Relaxed structures from a DFT study of CH3CH adsorbed on Si-terminated NbSi2(10-12)

They can include metastable forms and reference structures, such as a clean host or a free molecule. Learned potentials proposed many of the starting structures, and made any amorphous part.

A slab (C2H4Nb27Si60), relaxed in rev-vdW-DF2 with the first 45 atoms held:
93
Lattice="14.3393 0 0 -4.658 10.7008 0 0 0 25" pbc="T T F"
Si 10.837 1.617 6
Si 6.56 2.243 6.037
Si -0.275 5.184 6
Si 9.787 5.81 6.037
Si 2.952 8.751 6
Si -1.325 9.377 6.037
Si 13.782 0.504 6.487
Si 2.67 4.071 6.487
Si 5.897 7.638 6.487
Nb 8.364 0.541 6.881
Si 4.105 1.081 6.863
Nb 11.592 4.108 6.881
Si 7.332 4.648 6.863
Nb 0.479 7.674 6.881
Si 10.559 8.215 6.863
Nb 0.284 2.986 7.313
Nb 3.511 6.553 7.313
Nb 6.738 10.12 7.313
Nb 1.702 0.082 7.744
Nb 4.929 3.648 7.744
Nb 8.156 7.215 7.744
Si 9.119 3.031 7.763
Si -1.993 6.598 7.763
Si 1.234 10.165 7.763
Si 12.238 1.901 8.138
Si 1.126 5.468 8.138
Si 4.353 9.035 8.138
Si 6.803 2.023 8.588
Si 2.526 2.649 8.626
Si 10.03 5.59 8.588
Si 5.753 6.216 8.626
Si -1.082 9.157 8.588
Si 8.981 9.783 8.626
Si 9.748 0.911 9.076
Si -1.364 4.478 9.076
Si 1.863 8.045 9.076
Nb 4.331 0.947 9.47
Si 0.071 1.487 9.451
Nb 7.558 4.514 9.47
Si 3.298 5.054 9.451
Nb 10.785 8.081 9.47
Si 6.525 8.621 9.451
Nb 10.589 3.393 9.901
Nb -0.523 6.96 9.901
Nb 2.704 10.526 9.901
Nb 12.004 0.494 10.305
Si 5.096 3.425 10.342
Nb 0.893 4.052 10.334
Si 8.313 6.992 10.32
Nb 4.122 7.626 10.307
Si -2.806 10.553 10.314
Si 8.224 2.297 10.703
Si 11.452 5.872 10.714
Si 0.343 9.434 10.707
Si 2.788 2.425 11.144
Si 12.842 3.055 11.172
Si 5.985 6.021 11.237
Si 1.74 6.612 11.178
Si 9.173 9.564 11.249
Si 4.943 10.192 11.169
Si 5.695 1.32 11.69
Si 8.929 4.892 11.708
Si -2.179 8.447 11.709
Nb 6.767 8.525 12.041
Nb 0.315 1.373 12.05
Nb 3.592 4.898 12.078
Si 10.456 1.906 12.219
Si -0.663 5.485 12.196
Si 2.57 9.044 12.221
Nb 3.34 0.179 12.392
Nb 6.576 3.811 12.44
Nb 9.807 7.336 12.403
Nb 0.089 8.014 12.85
Si 12.264 0.269 12.936
Nb 7.95 0.912 12.866
Nb 11.195 4.457 12.871
Si 4.369 7.393 12.934
Si 1.232 3.773 13.004
Si 7.454 6.213 13.225
Si -3.699 9.739 13.202
Si 3.335 2.523 13.49
Si 12.9 2.685 13.575
Si 8.92 3.313 13.61
Si 1.67 6.153 13.586
Si -2.195 6.861 13.606
Si 4.978 9.809 13.573
Si 1.027 10.429 13.601
C 4.696 3.802 13.932
H 5.549 3.048 14.064
C 4.561 4.532 15.278
H 5.138 5.47 15.285
H 3.513 4.789 15.498
H 4.929 3.904 16.107

A slab (C2H4Nb27Si60), relaxed in rev-vdW-DF2 with the first 45 atoms held:
93
Lattice="14.3393 0 0 -4.658 10.7008 0 0 0 25" pbc="T T F"
Si 10.837 1.617 6
Si 6.56 2.243 6.037
Si -0.275 5.184 6
Si 9.787 5.81 6.037
Si 2.952 8.751 6
Si -1.325 9.377 6.037
Si 13.782 0.504 6.487
Si 2.67 4.071 6.487
Si 5.897 7.638 6.487
Nb 8.364 0.541 6.881
Si 4.105 1.081 6.863
Nb 11.592 4.108 6.881
Si 7.332 4.648 6.863
Nb 0.479 7.674 6.881
Si 10.559 8.215 6.863
Nb 0.284 2.986 7.313
Nb 3.511 6.553 7.313
Nb 6.738 10.12 7.313
Nb 1.702 0.082 7.744
Nb 4.929 3.648 7.744
Nb 8.156 7.215 7.744
Si 9.119 3.031 7.763
Si -1.993 6.598 7.763
Si 1.234 10.165 7.763
Si 12.238 1.901 8.138
Si 1.126 5.468 8.138
Si 4.353 9.035 8.138
Si 6.803 2.023 8.588
Si 2.526 2.649 8.626
Si 10.03 5.59 8.588
Si 5.753 6.216 8.626
Si -1.082 9.157 8.588
Si 8.981 9.783 8.626
Si 9.748 0.911 9.076
Si -1.364 4.478 9.076
Si 1.863 8.045 9.076
Nb 4.331 0.947 9.47
Si 0.071 1.487 9.451
Nb 7.558 4.514 9.47
Si 3.298 5.054 9.451
Nb 10.785 8.081 9.47
Si 6.525 8.621 9.451
Nb 10.589 3.393 9.901
Nb -0.523 6.96 9.901
Nb 2.704 10.526 9.901
Nb 12.004 0.483 10.325
Si 5.091 3.428 10.32
Nb 0.897 4.068 10.308
Si 8.304 7 10.329
Nb 4.121 7.632 10.312
Si -2.802 10.557 10.32
Si 8.211 2.298 10.704
Si 11.453 5.865 10.707
Si 0.333 9.432 10.708
Si 2.734 2.433 11.242
Si 12.84 3.061 11.161
Si 1.722 6.628 11.163
Si 9.195 9.56 11.248
Si 4.944 10.191 11.2
Si 5.949 6.013 11.284
Si 5.696 1.326 11.711
Si 8.926 4.89 11.702
Si -2.187 8.461 11.715
Nb 0.325 1.389 12.039
Nb 3.529 4.95 12.046
Nb 6.748 8.504 12.023
Si 10.401 1.942 12.19
Si -0.65 5.497 12.209
Si 2.512 9.032 12.164
Nb 3.352 0.199 12.407
Nb 6.583 3.767 12.407
Nb 9.824 7.32 12.409
Si 12.319 0.586 12.938
Nb 7.952 0.894 12.858
Si 1.167 3.901 12.931
Nb 11.189 4.476 12.869
Nb 0.069 8.031 12.866
Si 4.337 7.483 12.961
Si 4.186 2.638 13.208
Si 7.454 6.18 13.23
Si -3.68 9.768 13.226
Si -1.189 2.985 13.589
Si 8.915 3.311 13.633
Si 1.856 6.356 13.583
Si -2.196 6.872 13.621
Si 1.031 10.436 13.618
Si 4.998 9.813 13.652
H 7.488 9.007 13.945
C 6.899 9.978 14.101
C 7.112 10.243 15.61
H 8.185 10.335 15.843
H 11.269 0.475 15.909
H 6.702 9.423 16.22

A slab (C2H4Nb27Si60), relaxed in rev-vdW-DF2 with the first 45 atoms held:
93
Lattice="14.3393 0 0 -4.658 10.7008 0 0 0 25" pbc="T T F"
Si 10.837 1.617 6
Si 6.56 2.243 6.037
Si -0.275 5.184 6
Si 9.787 5.81 6.037
Si 2.952 8.751 6
Si -1.325 9.377 6.037
Si 13.782 0.504 6.487
Si 2.67 4.071 6.487
Si 5.897 7.638 6.487
Nb 8.364 0.541 6.881
Si 4.105 1.081 6.863
Nb 11.592 4.108 6.881
Si 7.332 4.648 6.863
Nb 0.479 7.674 6.881
Si 10.559 8.215 6.863
Nb 0.284 2.986 7.313
Nb 3.511 6.553 7.313
Nb 6.738 10.12 7.313
Nb 1.702 0.082 7.744
Nb 4.929 3.648 7.744
Nb 8.156 7.215 7.744
Si 9.119 3.031 7.763
Si -1.993 6.598 7.763
Si 1.234 10.165 7.763
Si 12.238 1.901 8.138
Si 1.126 5.468 8.138
Si 4.353 9.035 8.138
Si 6.803 2.023 8.588
Si 2.526 2.649 8.626
Si 10.03 5.59 8.588
Si 5.753 6.216 8.626
Si -1.082 9.157 8.588
Si 8.981 9.783 8.626
Si 9.748 0.911 9.076
Si -1.364 4.478 9.076
Si 1.863 8.045 9.076
Nb 4.331 0.947 9.47
Si 0.071 1.487 9.451
Nb 7.558 4.514 9.47
Si 3.298 5.054 9.451
Nb 10.785 8.081 9.47
Si 6.525 8.621 9.451
Nb 10.589 3.393 9.901
Nb -0.523 6.96 9.901
Nb 2.704 10.526 9.901
Nb 12.006 0.498 10.314
Si 5.085 3.422 10.319
Nb 0.892 4.062 10.307
Si 8.312 6.989 10.322
Nb 4.12 7.628 10.314
Si -2.801 10.559 10.319
Si 8.224 2.289 10.704
Si 11.435 5.877 10.717
Si 0.339 9.438 10.713
Si 12.831 3.062 11.169
Si 5.955 6 11.236
Si 1.724 6.635 11.181
Si 4.953 10.213 11.195
Si 2.726 2.432 11.252
Si 9.181 9.569 11.258
Si 5.707 1.325 11.708
Si 8.953 4.868 11.725
Si -2.173 8.464 11.7
Nb 0.317 1.383 12.027
Nb 3.541 4.95 12.034
Nb 6.764 8.52 12.031
Si 10.439 1.918 12.213
Si -0.658 5.472 12.21
Si 2.578 9.024 12.216
Nb 3.353 0.205 12.403
Nb 6.569 3.777 12.404
Nb 9.809 7.346 12.4
Si 12.281 0.236 12.943
Nb 7.96 0.87 12.851
Si 1.155 3.799 12.938
Nb 11.201 4.455 12.943
Nb 0.08 8.011 12.863
Si 4.398 7.338 12.958
Si 4.211 2.642 13.199
Si 7.395 6.235 13.192
Si -3.673 9.764 13.209
Si 12.903 2.649 13.556
Si 1.706 6.17 13.577
Si -2.205 6.9 13.602
Si 4.872 9.682 13.584
Si 1.026 10.419 13.591
Si 8.782 3.225 13.688
C 9.99 4.02 14.845
H 9.617 5.004 15.177
H 10.772 2.161 15.693
C 10.521 3.187 16.008
H 11.435 3.637 16.429
H 9.78 3.11 16.822

A slab (C2H4Nb27Si60), relaxed in rev-vdW-DF2 with the first 45 atoms held:
93
Lattice="14.3393 0 0 -4.658 10.7008 0 0 0 25" pbc="T T F"
Si 10.837 1.617 6
Si 6.56 2.243 6.037
Si -0.275 5.184 6
Si 9.787 5.81 6.037
Si 2.952 8.751 6
Si -1.325 9.377 6.037
Si 13.782 0.504 6.487
Si 2.67 4.071 6.487
Si 5.897 7.638 6.487
Nb 8.364 0.541 6.881
Si 4.105 1.081 6.863
Nb 11.592 4.108 6.881
Si 7.332 4.648 6.863
Nb 0.479 7.674 6.881
Si 10.559 8.215 6.863
Nb 0.284 2.986 7.313
Nb 3.511 6.553 7.313
Nb 6.738 10.12 7.313
Nb 1.702 0.082 7.744
Nb 4.929 3.648 7.744
Nb 8.156 7.215 7.744
Si 9.119 3.031 7.763
Si -1.993 6.598 7.763
Si 1.234 10.165 7.763
Si 12.238 1.901 8.138
Si 1.126 5.468 8.138
Si 4.353 9.035 8.138
Si 6.803 2.023 8.588
Si 2.526 2.649 8.626
Si 10.03 5.59 8.588
Si 5.753 6.216 8.626
Si -1.082 9.157 8.588
Si 8.981 9.783 8.626
Si 9.748 0.911 9.076
Si -1.364 4.478 9.076
Si 1.863 8.045 9.076
Nb 4.331 0.947 9.47
Si 0.071 1.487 9.451
Nb 7.558 4.514 9.47
Si 3.298 5.054 9.451
Nb 10.785 8.081 9.47
Si 6.525 8.621 9.451
Nb 10.589 3.393 9.901
Nb -0.523 6.96 9.901
Nb 2.704 10.526 9.901
Nb 12.013 0.487 10.307
Si 5.085 3.424 10.32
Nb 0.893 4.059 10.304
Si 8.316 6.998 10.331
Nb 4.121 7.627 10.311
Si -2.789 10.566 10.313
Si 8.221 2.303 10.71
Si 11.448 5.871 10.711
Si 0.334 9.432 10.712
Si 2.732 2.433 11.247
Si 12.831 3.06 11.167
Si 5.953 5.997 11.241
Si 1.727 6.638 11.186
Si 4.949 10.207 11.182
Si 9.188 9.546 11.291
Si 5.707 1.335 11.71
Si 8.936 4.9 11.704
Si -2.21 8.462 11.749
Nb 0.304 1.395 12.028
Nb 3.542 4.949 12.039
Nb 6.756 8.52 12.036
Si 10.452 1.893 12.215
Si -0.62 5.443 12.171
Si 2.581 9.028 12.219
Nb 3.364 0.204 12.397
Nb 6.587 3.773 12.401
Nb 9.835 7.315 12.493
Si 12.27 0.237 12.928
Nb 7.963 0.89 12.866
Si 1.173 3.787 12.941
Nb 11.197 4.441 12.856
Nb 0.079 8.013 12.871
Si 4.396 7.353 12.95
Si 4.187 2.631 13.214
Si 7.39 6.201 13.209
Si -3.684 9.898 13.257
Si 12.85 2.636 13.575
Si 8.924 3.303 13.604
Si 1.702 6.164 13.583
Si -2.144 6.759 13.601
Si 4.906 9.726 13.578
Si 1.032 10.424 13.587
C 10.31 8.575 14.498
H -3.042 8.44 14.988
H 8.242 8.839 15.155
C 9.216 8.524 15.555
H 9.094 7.503 15.953
H 9.468 9.18 16.407

A slab (C2H4Nb27Si60), relaxed in rev-vdW-DF2 with the first 45 atoms held:
93
Lattice="14.3393 0 0 -4.658 10.7008 0 0 0 25" pbc="T T F"
Si 10.837 1.617 6
Si 6.56 2.243 6.037
Si -0.275 5.184 6
Si 9.787 5.81 6.037
Si 2.952 8.751 6
Si -1.325 9.377 6.037
Si 13.782 0.504 6.487
Si 2.67 4.071 6.487
Si 5.897 7.638 6.487
Nb 8.364 0.541 6.881
Si 4.105 1.081 6.863
Nb 11.592 4.108 6.881
Si 7.332 4.648 6.863
Nb 0.479 7.674 6.881
Si 10.559 8.215 6.863
Nb 0.284 2.986 7.313
Nb 3.511 6.553 7.313
Nb 6.738 10.12 7.313
Nb 1.702 0.082 7.744
Nb 4.929 3.648 7.744
Nb 8.156 7.215 7.744
Si 9.119 3.031 7.763
Si -1.993 6.598 7.763
Si 1.234 10.165 7.763
Si 12.238 1.901 8.138
Si 1.126 5.468 8.138
Si 4.353 9.035 8.138
Si 6.803 2.023 8.588
Si 2.526 2.649 8.626
Si 10.03 5.59 8.588
Si 5.753 6.216 8.626
Si -1.082 9.157 8.588
Si 8.981 9.783 8.626
Si 9.748 0.911 9.076
Si -1.364 4.478 9.076
Si 1.863 8.045 9.076
Nb 4.331 0.947 9.47
Si 0.071 1.487 9.451
Nb 7.558 4.514 9.47
Si 3.298 5.054 9.451
Nb 10.785 8.081 9.47
Si 6.525 8.621 9.451
Nb 10.589 3.393 9.901
Nb -0.523 6.96 9.901
Nb 2.704 10.526 9.901
Si 5.082 3.423 10.322
Nb 0.894 4.053 10.314
Si 8.317 6.986 10.312
Nb 4.116 7.631 10.304
Si -2.788 10.58 10.321
Nb 12.01 0.512 10.377
Si 8.206 2.306 10.712
Si 11.453 5.865 10.71
Si 0.335 9.437 10.713
Si 2.753 2.441 11.248
Si 12.839 3.077 11.174
Si 5.939 5.992 11.241
Si 1.718 6.629 11.175
Si 4.971 10.216 11.195
Si 9.197 9.566 11.257
Si 5.7 1.337 11.719
Si 8.938 4.878 11.715
Si -2.175 8.445 11.717
Nb 0.35 1.42 11.989
Nb 3.541 4.956 12.036
Nb 6.765 8.512 12.025
Si 10.367 1.922 12.144
Si -0.65 5.459 12.233
Si 2.576 9.035 12.21
Nb 3.358 0.2 12.407
Nb 6.572 3.771 12.41
Nb 9.813 7.309 12.367
Nb 11.191 4.419 12.845
Nb 7.961 0.879 12.866
Si 4.368 7.38 12.934
Nb 0.073 8.023 12.871
Si 1.168 3.785 12.959
Si 4.178 2.637 13.23
Si 7.423 6.209 13.169
Si -3.74 9.845 13.278
Si 7.999 10.525 13.331
Si 12.577 2.26 13.443
Si 8.898 3.294 13.611
Si 1.709 6.174 13.564
Si -2.211 6.835 13.588
Si 4.962 9.738 13.584
Si 1.026 10.426 13.593
C 9.282 10.034 14.713
H 8.696 7.974 15.151
H 14.185 0.264 15.255
C 9.001 8.893 15.677
H 9.896 8.649 16.271
H 8.192 9.157 16.379
